Relaxed point defects in CaLa2Ag3Mg3As6 (P31m)

Each is one defect in a periodic cell, named by the atoms that it adds and removes. Nearby atoms may have rearranged, and its site needn't be the most stable one. Unless it was free, the lattice is the bulk crystal's, which may come from another functional.

One La vacancy (Ag12As24Ca4La7Mg12), relaxed in r2SCAN:
59
Lattice="-11.3002 -6.5242 -7.1732 7.5335 13.0483 0 0 -13.0483 -7.1732" pbc="T T T"
As -6.303 -10.911 -12.626
As -2.56 -4.338 -12.637
Ag -8.827 -15.252 -11.829
Ag -4.993 -13.057 -11.786
Ag -8.813 -10.883 -11.788
Ag -5.018 -8.724 -11.785
Ag -1.254 -6.494 -11.762
Ag -5.029 -4.296 -11.85
Mg -6.274 -10.887 -9.966
Mg -6.261 -6.512 -9.977
Mg -2.54 -4.313 -9.983
Mg 1.233 -2.176 -9.964
Mg -2.494 -0.005 -9.977
Mg -2.428 -8.693 -9.899
As -5.03 -13.063 -8.987
As -8.787 -10.864 -8.994
As -1.281 -10.927 -9.033
As -5.012 -8.701 -9.004
As -8.792 -6.511 -9.008
As -1.3 -6.46 -9.048
As 2.498 -4.361 -8.992
As -5.029 -4.341 -8.983
As -1.259 -2.167 -8.971
As -4.997 0.004 -8.977
La -3.706 -10.859 -7.184
Ca -3.741 -6.529 -7.209
La -0.019 -4.414 -7.164
La -7.574 -4.306 -7.178
Ca 0.01 0 -7.178
La -3.773 -2.185 -7.135
La 3.76 -2.186 -7.143
La -3.766 2.179 -7.143
La 0.011 4.369 -7.146
As 1.264 -6.577 -5.46
As -2.534 -4.392 -5.452
As -6.303 -2.155 -5.45
As 1.238 -2.179 -5.456
As -2.477 0.001 -5.468
As 5.05 -0.003 -5.459
As 1.268 2.175 -5.451
As 5.049 4.385 -5.461
As -2.517 4.388 -5.447
As 1.262 6.527 -5.449
Ag -1.209 -6.543 -4.657
Ag -5.056 -4.347 -4.6
Ag -1.275 -2.208 -4.622
Ag 2.524 0.013 -4.625
Ag -1.26 2.194 -4.599
Ag 2.528 4.348 -4.593
Mg 1.241 -2.157 -2.798
Mg -2.509 -0.018 -2.803
Mg 5.065 4.366 -2.809
Mg 5.011 8.665 -2.795
Mg 1.208 2.245 -2.73
Mg 1.219 6.457 -2.725
As 2.584 4.359 -1.877
As -1.267 -2.2 -1.82
Ca -0.013 0.036 -0.04
Ca 3.738 6.493 -0.026
